Relaxed structures from a DFT study of these cases:
- Cu on Ga's site with added H near the interface of amorphous Al2O3 on amorphous InGaZnO4
- Cu on Ga's site near the interface of amorphous Al2O3 on amorphous InGaZnO4

They can include metastable forms and reference structures, such as a clean host or a free molecule. Learned potentials proposed many of the starting structures, and made any amorphous part.

A periodic cell (Al52CuGa19In20O158Zn20, charge +4), relaxed in r2SCAN:
270
Lattice="11 0 0 0 11 0 0 0 25.6374" pbc="T T T"
Ga 8.287 3.718 0.282
O 7.589 9.483 0.253
O 0.28 9.917 0.268
In 2.58 3.924 0.536
Zn 6.929 0.241 0.665
Zn 3.557 0.502 0.671
O 5.698 7.18 0.656
Ga 5.702 5.286 1.076
O 9.018 5.261 1.075
In 3.575 7.489 1.075
O 1.402 7.713 1.144
In 9.425 9.079 1.078
O 5.87 3.207 1.191
In 10.989 6.121 1.152
O 3.855 5.363 1.368
O 9.072 2.664 1.625
Zn 10.978 2.864 1.643
O 3.377 9.782 1.606
O 3.11 2.155 1.652
O 0.419 0.957 1.777
Zn 1.5 9.636 1.838
O 0.952 4.414 2.175
O 5.858 0.239 2.36
O 9.671 7.484 2.511
O 8.844 10.561 2.531
Ga 5.817 2.064 2.563
O 6.44 5.519 2.85
Zn 8.491 5.755 2.915
Ga 10.426 0.253 3.142
O 4.378 7.653 3.073
Ga 2.874 1.936 3.435
Zn 8.882 2.763 3.538
O 0.442 9.669 3.497
In 4.35 9.842 3.475
O 1.107 6.647 3.671
O 7.162 2.037 3.855
O 4.621 2.626 3.893
Zn 4.982 4.643 3.883
Ga 10.782 7.905 3.928
Ga 1.325 4.8 3.966
O 2.971 0.299 4.221
O 9.461 4.47 4.151
Zn 2.933 7.038 4.192
In 6.149 7.282 4.237
In 7.464 10.861 4.192
O 1.688 2.929 4.39
O 3.218 5.116 4.533
O 6.093 9.341 4.481
O 10.131 1.4 4.553
O 8.03 6.817 4.981
Zn 1.65 10.065 5.011
O 3.024 8.736 5.069
O 6.203 4.164 5.449
Ga 5.79 2.322 5.456
O 8.846 10.015 5.566
Zn 0.179 2.812 5.674
O 10.738 8.021 5.724
O 0.853 4.811 5.882
In 8.502 4.928 5.887
O 6.73 0.868 6.024
O 5.12 6.704 6.016
In 2.815 3.91 6.281
In 9.873 0.43 6.637
O 4.204 2.219 6.562
In 8.79 8.163 6.606
Zn 0.393 6.471 6.713
O 0.976 10.669 6.745
In 3.97 8.18 6.852
Zn 2.788 0.796 6.987
O 9.791 2.547 7.078
Zn 5.803 5.208 7.068
O 1.57 2.473 7.231
O 4.242 10.263 7.257
O 9.491 6.166 7.365
O 1.871 7.585 7.547
O 7.519 4.251 7.611
O 7.064 8.653 7.717
In 6.467 10.68 7.68
O 4.082 4.397 7.922
Ga 0.945 9.185 7.884
O 8.514 0.296 8.289
O 10.216 8.854 8.388
In 8.065 2.396 8.495
Ga 4.438 2.482 8.495
O 6.088 1.704 8.714
In 0.226 3.061 8.775
Zn 8.45 5.41 8.92
O 6.045 5.886 8.902
O 4.213 8.142 8.983
O 3.37 0.992 9.056
Ga 3.956 10.07 9.137
O 10.99 1.095 9.439
O 2.044 9.653 9.416
Zn 2.346 7.475 9.531
In 6.337 7.931 9.531
O 9.354 3.758 9.623
Ga 4.573 5.1 9.634
O 5.743 10.182 9.795
Ga 10.034 7.808 9.932
Zn 1.685 0.51 9.952
O 1.539 3.984 10.108
O 8.402 6.92 10.098
O 0.583 6.899 10.245
In 9.423 0.038 10.253
O 4.442 3.343 10.26
O 3.377 6.07 10.61
Zn 6.059 0.965 10.66
O 7.965 1.535 10.673
Ga 2.82 3.102 11.137
O 9.567 9.166 11.079
O 5.899 6.903 11.339
O 2.185 1.416 11.649
In 8.951 3.079 11.632
In 1.349 5.547 11.667
Cu 4.186 7.165 11.839
Zn 7.788 6.603 12.023
O 10.233 0.272 12.33
O 5.118 1.385 12.311
O 3.828 9.598 12.269
O 10.849 3.126 12.39
O 8.184 4.792 12.486
O 2.522 7.296 12.547
O 2.705 4.144 12.639
Ga 0.659 1.332 12.792
O 4.745 8.607 12.803
Zn 3.566 0.505 12.88
Ga 9.758 9.425 12.923
O 8.034 8.216 13.107
Ga 2.155 9.009 13.238
O 0.181 5.541 13.431
O 0.352 8.433 13.428
O 7.97 2.202 13.645
Ga 6.137 1.869 13.734
O 1.872 10.89 13.732
Zn 4.126 4.272 13.844
O 5.954 3.762 13.926
Ga 6.502 8.798 13.899
Al 10.902 3.88 14.086
Al 7.722 4.187 14.085
O 6.349 10.552 14.228
Al 0.463 6.944 14.438
O 0.362 2.045 14.477
O 9.45 10.098 14.624
In 9.316 1.149 14.955
O 9.311 3.833 14.999
O 7.439 5.726 15.028
O 3.01 9.094 14.962
O 4.17 5.854 15.192
O 5.715 7.784 15.341
O 1.93 6.711 15.383
O 5.403 1.592 15.476
Al 3.602 7.538 15.506
O 3.233 3.502 15.574
O 10.172 7.253 15.572
Al 2.024 10.456 15.622
O 0.774 4.188 15.734
Al 5.833 5.894 15.825
Al 6.216 0.082 15.889
Al 2.386 5.047 15.948
Al 9.853 9.02 15.959
Al 1.15 2.434 16.113
Al 8.613 6.58 16.096
O 2.238 1.081 16.234
O 0.479 9.746 16.299
O 7.866 0.447 16.393
Al 4.638 2.886 16.441
O 8.224 8.348 16.4
O 10.413 1.961 16.726
Al 9.573 3.595 16.822
O 5.705 4.291 16.757
O 5.49 9.825 16.879
Al 6.572 8.354 17.005
O 8.878 5.243 17.256
O 3.83 7.705 17.317
O 7.94 2.935 17.414
O 6.659 6.506 17.411
O 2.719 10.223 17.564
Al 7.179 4.508 17.706
O 2.392 5.283 17.717
Al 7.866 1.268 17.95
O 4.253 2.086 17.942
Al 4.145 9.35 17.91
O 1.514 2.679 17.997
Al 0.939 9.676 18.038
Al 2.615 1.147 18.119
Al 2.638 6.892 18.383
O 10.312 3.639 18.544
O 1.342 8.041 18.534
O 10.186 9.204 18.584
O 6.411 0.603 18.679
Al 10.848 1.869 18.688
Al 1.136 4.365 18.689
O 0.892 0.296 18.796
O 6.743 8.594 18.777
O 9.288 0.933 18.913
O 0.134 5.846 18.961
Al 7.197 6.891 19.24
Al 9.442 5.155 19.281
Al 10.685 7.553 19.3
O 7.445 4.88 19.405
O 8.946 6.941 19.391
Al 5.07 1.61 19.494
O 4.506 9.392 19.666
Al 9.445 10.367 19.707
O 3.322 0.941 19.848
O 3.42 6.758 19.945
Al 6.343 10.045 19.859
O 1.907 4.275 20.342
O 0.467 1.979 20.441
O 5.913 6.473 20.404
O 5.969 2.882 20.465
O 7.961 10.249 20.559
Al 0.968 0.251 20.724
Al 6.131 4.699 20.843
Al 4.806 7.828 20.777
O 5.523 0.433 20.908
O 2.072 9.818 20.864
O 9.761 4.76 20.98
O 0.12 7.537 21.032
Al 3.743 10.566 20.964
Al 2.944 5.516 21.096
O 10.452 10.399 21.1
Al 1.319 3.034 21.501
O 6.157 8.864 21.489
O 4.369 4.635 21.689
Al 6.583 1.718 21.833
Al 1.672 8.247 21.818
Al 0.038 5.808 21.868
O 3.583 8.236 22.044
O 8.255 2.371 22.247
O 1.793 6.326 22.163
Al 7.58 9.655 22.18
O 7.181 4.896 22.332
Al 8.854 4.21 22.419
O 0.99 0.539 22.535
O 2.709 2.487 22.513
O 0.456 4.021 22.649
O 3.853 10.956 22.777
Al 10.605 10.284 22.893
O 6.988 0.15 23.036
Al 4.141 3.413 22.96
O 9.057 9.101 23.002
O 5.609 2.442 23.149
O 9.773 5.971 23.123
Al 2.46 0.887 23.331
O 0.772 8.913 23.298
Al 6.584 5.783 23.749
O 5.02 6.455 23.654
Al 4.146 7.934 23.668
Al 5.343 10.849 23.749
Al 9.27 7.494 23.791
Al 8.688 1.708 23.857
O 9.992 0.534 24.201
O 9.321 3.541 24.199
O 7.577 7.19 24.224
Al 0.11 3.927 24.345
O 5.365 9.146 24.27
O 4.059 3.489 24.725
O 2.822 8.06 24.781
O 2.141 0.527 24.982
Al 5.706 2.646 25.04
Al 1.044 8.413 25.029
O 6.696 4.617 25.119
O 5.201 0.819 25.241
O 7.51 1.963 25.187
O 1.027 5.136 25.219
O 10.279 7.671 25.244
Al 6.559 8.245 25.228
O 0.577 2.566 25.362
Al 0.44 0.739 25.526

A periodic cell (Al52CuGa19In20O158Zn20, charge +2), relaxed in r2SCAN:
270
Lattice="11 0 0 0 11 0 0 0 25.6374" pbc="T T T"
O 7.581 9.464 0.227
Ga 8.3 3.711 0.305
O 0.274 9.894 0.257
In 2.58 3.914 0.503
Zn 6.939 0.233 0.649
Zn 3.55 0.493 0.64
O 5.689 7.19 0.676
Ga 5.703 5.295 1.048
O 8.978 5.28 1.09
In 10.946 6.102 1.132
In 3.556 7.472 1.107
In 9.412 9.057 1.054
O 5.864 3.198 1.18
O 1.375 7.687 1.156
O 3.852 5.341 1.357
O 3.102 2.15 1.632
O 9.08 2.608 1.605
Zn 10.979 2.862 1.628
O 3.354 9.789 1.599
O 0.434 0.944 1.758
Zn 1.479 9.622 1.836
O 0.938 4.43 2.182
O 5.853 0.237 2.349
O 9.656 7.493 2.523
O 8.827 10.547 2.498
Ga 5.802 2.063 2.555
O 6.397 5.539 2.84
Zn 8.449 5.774 2.931
Ga 10.4 0.26 3.098
O 4.253 7.676 3.125
Ga 2.85 1.928 3.412
Zn 8.857 2.812 3.494
O 0.434 9.686 3.509
In 4.297 9.845 3.482
O 7.152 2.047 3.842
Zn 4.958 4.628 3.849
O 1.081 6.666 3.784
O 4.595 2.609 3.889
Ga 10.76 7.941 3.935
Ga 1.352 4.818 3.961
In 7.403 10.872 4.135
O 2.927 0.291 4.198
O 9.399 4.491 4.215
In 6.018 7.282 4.26
O 1.686 2.939 4.383
Zn 2.897 7.074 4.381
O 10.122 1.403 4.519
O 6.048 9.344 4.452
O 3.218 5.12 4.565
O 7.903 6.815 4.98
Zn 1.613 10.103 5.06
O 2.962 8.768 5.27
O 6.165 4.197 5.436
Ga 5.778 2.363 5.457
O 8.766 10.011 5.504
Zn 0.141 2.841 5.635
O 10.634 8.074 5.741
O 0.861 4.79 5.918
In 8.334 4.909 5.909
O 6.655 0.862 5.991
O 5.016 6.822 6.108
In 2.824 3.869 6.281
In 9.828 0.429 6.523
In 8.638 8.164 6.535
O 4.214 2.234 6.619
Zn 0.228 6.453 6.572
O 0.884 10.632 6.785
Zn 2.766 0.798 7.134
O 9.788 2.532 7.063
Zn 5.739 5.298 7.089
In 3.872 8.215 7.066
O 1.553 2.424 7.22
O 9.382 6.238 7.347
O 4.226 10.274 7.439
O 7.459 4.268 7.684
O 1.737 7.462 7.661
In 6.418 10.763 7.705
O 7.033 8.746 7.762
O 4.065 4.475 7.941
Ga 0.933 9.172 8.004
O 8.51 0.352 8.204
In 8.086 2.469 8.542
Ga 4.489 2.589 8.542
In 0.181 3.069 8.715
O 10.208 9.061 8.655
O 6.111 1.759 8.768
Zn 8.441 5.487 8.965
O 6.107 6.07 8.983
Zn 1.705 6.127 9.095
O 3.403 1.139 9.153
O 4.222 8.306 9.316
O 2.02 9.874 9.313
Ga 3.939 10.228 9.352
O 9.39 3.812 9.648
Ga 4.654 5.251 9.643
In 6.404 8.069 9.645
O 10.942 1.293 9.787
O 1.578 4.191 9.845
O 5.817 10.274 9.882
Zn 1.672 0.623 10.021
O 8.385 7.109 10.141
Ga 10.017 7.959 10.135
In 9.42 10.952 10.07
O 4.49 3.516 10.288
O 3.245 6.206 10.294
O 0.329 6.741 10.358
O 8.079 1.486 10.65
Zn 6.184 1.038 10.742
Cu 3.388 7.88 10.925
Ga 2.826 3.32 11.094
O 9.836 9.389 11.353
O 6.004 6.873 11.499
O 2.228 1.632 11.645
In 9.227 2.89 11.7
O 3.291 9.6 11.676
In 1.008 5.503 11.868
Zn 7.945 6.452 11.997
O 5.104 1.469 12.278
O 0.038 3.64 12.356
O 8.317 4.675 12.394
O 2.774 4.476 12.49
O 2.579 7.282 12.453
Zn 3.642 0.339 12.597
O 10.111 1.056 12.771
O 5.421 7.242 12.807
Ga 0.892 1.434 12.956
Zn 3.95 5.83 13.08
O 8.185 8.007 13.173
Ga 2.169 9.013 13.163
Ga 9.686 9.146 13.205
O 7.73 2.329 13.633
O 0.411 8.415 13.569
Ga 5.877 2.323 13.685
O 1.933 10.907 13.687
O 0.253 5.727 13.791
Ga 6.536 8.422 13.926
O 5.935 4.186 13.95
Al 7.859 4.186 14.019
O 6.202 10.171 14.072
Al 0.049 4.015 14.205
O 0.995 2.508 14.376
O 9.512 10.095 14.739
In 9.235 1.204 14.801
Al 0.487 7.109 14.811
O 9.415 3.68 14.896
O 3.116 9.065 14.857
O 7.584 5.692 15.022
O 4.005 5.802 15.082
O 5.305 1.574 15.311
Al 5.782 5.47 15.302
O 5.655 7.54 15.391
Al 3.699 7.542 15.603
Al 2.102 10.431 15.562
Al 6.153 10.981 15.613
O 1.969 6.837 15.677
O 3.08 3.463 15.834
O 10.152 7.348 15.88
O 0.683 4.302 16.025
Al 2.407 5.088 16.04
Al 1.436 2.536 16.105
O 7.748 0.482 16.201
O 2.317 1.013 16.245
O 0.599 9.694 16.248
Al 8.536 6.616 16.263
O 8.094 8.423 16.316
Al 9.807 9.111 16.256
Al 4.592 2.832 16.424
O 10.546 1.907 16.538
Al 9.751 3.57 16.746
O 5.711 4.239 16.661
O 5.492 9.788 16.775
Al 6.484 8.227 16.97
O 8.987 5.164 17.228
O 8.003 2.913 17.303
O 6.9 6.445 17.426
O 3.932 7.698 17.401
Al 7.23 4.508 17.599
O 2.796 10.172 17.59
Al 7.847 1.236 17.795
O 2.505 5.267 17.816
O 4.333 1.995 17.925
Al 4.248 9.358 17.938
O 1.58 2.605 18.028
Al 1.042 9.635 17.969
Al 2.675 1.084 18.112
O 10.142 9.175 18.331
Al 2.69 6.891 18.423
O 10.359 3.539 18.519
Al 10.897 1.798 18.592
O 1.362 8.022 18.552
O 6.47 0.547 18.669
O 9.307 0.85 18.726
Al 1.169 4.323 18.654
O 6.683 8.541 18.744
O 0.913 0.216 18.767
O 0.152 5.786 18.889
Al 9.468 5.085 19.198
Al 7.235 6.844 19.207
Al 10.716 7.477 19.243
O 8.98 6.914 19.334
O 7.471 4.803 19.352
Al 5.132 1.553 19.483
Al 9.467 10.322 19.588
O 4.54 9.375 19.697
O 3.364 0.901 19.846
Al 6.379 10.007 19.835
O 3.438 6.753 19.999
O 1.891 4.246 20.346
O 0.47 1.909 20.397
O 5.951 6.428 20.382
O 6.002 2.834 20.459
O 8.012 10.178 20.503
Al 0.984 0.195 20.675
Al 6.178 4.653 20.797
Al 4.845 7.785 20.798
O 5.574 0.392 20.905
O 9.775 4.751 20.924
O 2.098 9.781 20.853
O 0.14 7.516 20.972
O 10.47 10.325 21.002
Al 3.764 10.524 20.964
Al 2.947 5.471 21.106
Al 1.284 2.99 21.465
O 6.204 8.817 21.488
O 4.386 4.584 21.66
Al 6.613 1.693 21.825
Al 0.047 5.818 21.794
Al 1.684 8.188 21.782
O 3.606 8.232 22.052
Al 7.614 9.634 22.144
O 8.286 2.349 22.242
O 1.802 6.275 22.18
O 7.212 4.862 22.309
Al 8.907 4.202 22.387
O 0.982 0.484 22.493
O 2.685 2.461 22.497
O 0.388 3.94 22.622
Al 10.618 10.235 22.829
O 3.866 10.95 22.764
Al 4.143 3.367 22.924
O 7.013 0.116 23.02
O 9.082 9.075 22.974
O 5.617 2.406 23.134
O 9.79 5.95 23.081
Al 2.447 0.853 23.296
O 0.782 8.872 23.276
O 5.039 6.441 23.637
Al 6.593 5.754 23.715
Al 4.143 7.902 23.675
Al 5.359 10.83 23.732
Al 9.278 7.463 23.763
Al 8.708 1.705 23.859
O 10.007 0.514 24.173
O 9.317 3.532 24.217
O 7.586 7.165 24.21
Al 0.106 3.901 24.327
O 5.356 9.13 24.265
O 4.059 3.463 24.695
O 2.821 8.027 24.799
O 2.133 0.5 24.951
Al 5.716 2.636 25.023
Al 1.041 8.386 25.015
O 6.692 4.598 25.103
O 5.203 0.802 25.228
O 7.508 1.942 25.174
O 1.011 5.113 25.209
O 10.275 7.648 25.225
Al 6.549 8.215 25.21
O 0.588 2.548 25.351
Al 0.435 0.717 25.502

A periodic cell (Al52CuGa19In20O158Zn20, charge +2), relaxed in r2SCAN:
270
Lattice="11 0 0 0 11 0 0 0 25.6374" pbc="T T T"
O 0.272 9.88 0.247
Ga 8.301 3.686 0.309
O 7.573 9.416 0.252
In 2.562 3.875 0.469
Zn 6.923 0.188 0.636
Zn 3.529 0.492 0.623
O 5.724 7.141 0.738
Ga 5.675 5.213 1.032
O 8.976 5.246 1.128
In 10.939 6.088 1.072
In 3.536 7.422 1.087
O 1.372 7.671 1.122
In 9.422 9.028 1.053
O 5.83 3.104 1.175
O 3.831 5.307 1.304
O 3.345 9.771 1.54
O 3.083 2.132 1.632
O 9.086 2.574 1.587
Zn 10.986 2.857 1.656
O 0.41 0.93 1.756
Zn 1.479 9.594 1.821
O 0.925 4.461 2.166
O 5.846 0.146 2.385
O 9.746 7.455 2.502
O 8.831 10.469 2.545
Ga 5.773 1.995 2.574
O 6.401 5.354 2.804
Zn 8.571 5.709 3.001
Ga 10.407 0.215 3.106
O 4.254 7.665 3.079
Ga 2.801 1.928 3.413
In 4.272 9.828 3.409
Zn 8.79 2.757 3.454
O 0.49 9.68 3.521
O 7.129 1.963 3.845
O 1.266 6.745 3.792
O 4.571 2.543 3.911
Zn 5.01 4.54 3.946
Ga 1.45 4.884 3.907
In 6.117 7.171 3.927
Ga 10.86 7.912 3.904
O 2.913 0.279 4.168
In 7.372 10.835 4.168
O 1.651 2.977 4.346
O 9.407 4.355 4.298
O 10.112 1.398 4.486
O 6.005 9.236 4.537
O 3.271 5.085 4.588
Zn 3.066 7.058 4.579
O 7.953 6.72 4.802
Zn 1.681 10.047 5.093
O 3.154 8.838 5.287
Ga 5.646 2.267 5.524
Zn 10.947 3.071 5.453
O 6.182 4.056 5.512
O 8.724 10.072 5.573
O 10.567 8.064 5.683
O 0.838 4.871 5.826
O 5.144 6.733 5.828
O 6.455 0.723 5.979
In 8.27 4.769 5.982
In 2.715 3.911 6.321
In 8.558 8.142 6.397
In 4.929 8.674 6.435
In 9.833 0.581 6.472
Zn 0.096 6.435 6.593
O 4.072 2.228 6.675
O 0.832 10.622 6.762
O 9.601 2.795 6.934
Zn 2.532 0.903 7.087
O 1.347 2.469 7.122
Zn 5.668 5.363 7.105
O 9.205 6.263 7.296
O 4.375 10.365 7.478
O 6.81 8.714 7.575
O 1.355 7.392 7.735
O 7.285 4.388 7.833
O 4.03 4.518 7.896
In 6.554 10.852 7.871
Ga 0.703 9.103 7.957
O 8.545 0.593 8.114
Ga 4.378 2.545 8.599
In 7.984 2.611 8.647
In 0.071 3.129 8.644
O 9.981 9.08 8.693
O 6.006 1.713 8.883
Zn 8.367 5.607 9.008
O 3.178 1.087 9.083
O 5.922 6.248 9.103
Ga 3.533 10.184 9.106
Zn 1.566 6.203 9.193
O 1.739 9.84 9.31
O 9.383 3.962 9.608
Ga 4.468 5.299 9.607
O 1.534 4.217 9.715
O 4.393 8.714 9.71
O 10.738 1.372 9.797
In 6.453 8.168 9.81
O 6.968 10.233 10.014
Zn 1.426 0.606 10.068
In 9.143 10.937 10.067
O 4.291 3.533 10.245
Ga 9.954 8.027 10.244
O 3.182 6.387 10.299
O 8.31 7.125 10.288
O 0.242 6.806 10.531
O 8.073 1.705 10.672
Zn 6.293 0.958 10.871
Ga 2.593 3.36 11.066
Cu 3.471 8.005 11.112
O 9.867 9.489 11.418
O 2.134 1.617 11.631
In 9.438 2.977 11.606
O 3.134 9.688 11.79
In 1.181 5.768 12.049
O 5.705 7.892 12.109
Zn 7.963 6.384 12.161
O 5.1 1.454 12.272
O 0.182 3.794 12.32
O 5.89 6.422 12.315
O 8.341 4.582 12.413
O 2.809 4.481 12.477
Zn 3.583 0.397 12.57
O 2.696 7.314 12.606
O 10.102 1.185 12.827
Ga 0.898 1.393 13.046
Zn 4.351 5.369 13.055
Ga 9.711 9.151 13.242
O 8.259 7.971 13.259
Ga 2.145 9.034 13.262
O 0.417 8.399 13.627
Ga 5.844 2.28 13.717
O 7.664 2.299 13.803
Ga 6.545 8.529 13.765
O 1.903 10.937 13.783
O 5.866 4.174 13.92
O 0.249 5.767 13.892
Al 7.89 4.107 14.035
O 6.283 10.271 14.033
Al 0.096 4.038 14.182
O 1.068 2.563 14.377
In 9.227 1.215 14.836
O 9.551 10.117 14.767
O 9.475 3.656 14.882
Al 0.51 7.133 14.91
O 3.142 9.099 14.906
O 7.614 5.62 15.018
O 4.058 5.787 15.096
O 5.699 7.574 15.222
O 5.271 1.547 15.34
Al 5.827 5.485 15.348
Al 3.742 7.534 15.532
Al 2.132 10.445 15.627
Al 6.18 10.992 15.61
O 2.02 6.843 15.707
O 3.101 3.464 15.847
Al 2.454 5.092 16.046
O 10.181 7.354 15.974
Al 1.456 2.548 16.122
O 0.704 4.305 16.072
O 7.767 0.448 16.238
Al 8.551 6.611 16.246
O 2.34 1.032 16.287
O 8.115 8.415 16.321
Al 9.816 9.124 16.288
O 0.621 9.688 16.275
Al 4.596 2.815 16.445
O 10.587 1.9 16.548
O 5.746 4.191 16.648
Al 9.809 3.576 16.732
O 5.502 9.782 16.729
Al 6.483 8.228 16.897
O 8.991 5.153 17.216
O 8.045 2.887 17.291
O 6.863 6.43 17.347
O 3.996 7.686 17.355
Al 7.259 4.463 17.573
O 2.822 10.166 17.6
Al 7.862 1.223 17.811
O 2.537 5.26 17.826
Al 4.282 9.346 17.913
O 4.34 2.004 17.958
Al 1.069 9.626 17.989
Al 2.685 1.093 18.139
O 1.596 2.609 18.052
O 10.162 9.173 18.346
Al 2.733 6.896 18.384
O 10.369 3.537 18.519
O 1.388 8.007 18.544
Al 10.91 1.796 18.591
Al 1.179 4.328 18.639
O 6.473 0.535 18.671
O 9.322 0.842 18.738
O 6.656 8.523 18.698
O 0.933 0.21 18.776
O 0.155 5.784 18.878
Al 9.471 5.084 19.171
Al 7.218 6.829 19.152
Al 10.718 7.473 19.215
O 7.461 4.799 19.318
O 8.969 6.909 19.281
Al 5.142 1.544 19.497
Al 9.479 10.314 19.593
O 4.543 9.369 19.684
Al 6.383 9.987 19.816
O 3.368 0.899 19.87
O 3.454 6.746 19.975
O 1.886 4.241 20.344
O 0.467 1.895 20.4
O 5.963 6.418 20.365
O 6.019 2.823 20.466
O 8.015 10.143 20.486
Al 0.99 0.186 20.678
Al 6.19 4.645 20.785
Al 4.849 7.772 20.772
O 5.584 0.375 20.907
O 9.76 4.76 20.901
O 2.103 9.764 20.851
O 0.127 7.517 20.952
O 10.473 10.319 21.009
Al 3.771 10.509 20.959
Al 2.95 5.466 21.082
Al 1.281 2.982 21.456
O 6.202 8.8 21.477
O 4.39 4.582 21.655
Al 6.621 1.673 21.827
Al 0.034 5.821 21.759
Al 1.683 8.172 21.766
O 3.615 8.192 22.043
Al 7.615 9.612 22.13
O 8.295 2.326 22.243
O 1.791 6.261 22.152
O 7.22 4.838 22.305
Al 8.927 4.183 22.374
O 0.988 0.468 22.492
O 2.682 2.457 22.493
O 0.338 3.897 22.604
Al 10.622 10.222 22.828
O 3.868 10.924 22.765
Al 4.149 3.353 22.913
O 7.014 0.086 23.018
O 9.078 9.057 22.97
O 5.62 2.383 23.132
O 9.795 5.934 23.067
Al 2.452 0.844 23.288
O 0.783 8.856 23.264
Al 6.603 5.71 23.722
O 5.047 6.401 23.692
Al 9.273 7.444 23.748
Al 4.15 7.863 23.665
Al 5.363 10.78 23.726
Al 8.708 1.685 23.862
O 10.011 0.501 24.173
O 9.306 3.516 24.23
O 7.592 7.121 24.22
Al 0.097 3.876 24.314
O 5.367 9.082 24.268
O 4.058 3.42 24.686
O 2.824 8.001 24.779
O 2.12 0.498 24.94
Al 5.712 2.582 25.017
Al 1.047 8.374 24.997
O 6.69 4.544 25.113
O 5.203 0.75 25.225
O 7.505 1.895 25.174
O 1.013 5.097 25.167
O 10.272 7.634 25.205
Al 6.547 8.158 25.227
O 0.587 2.543 25.364
Al 0.426 0.708 25.503
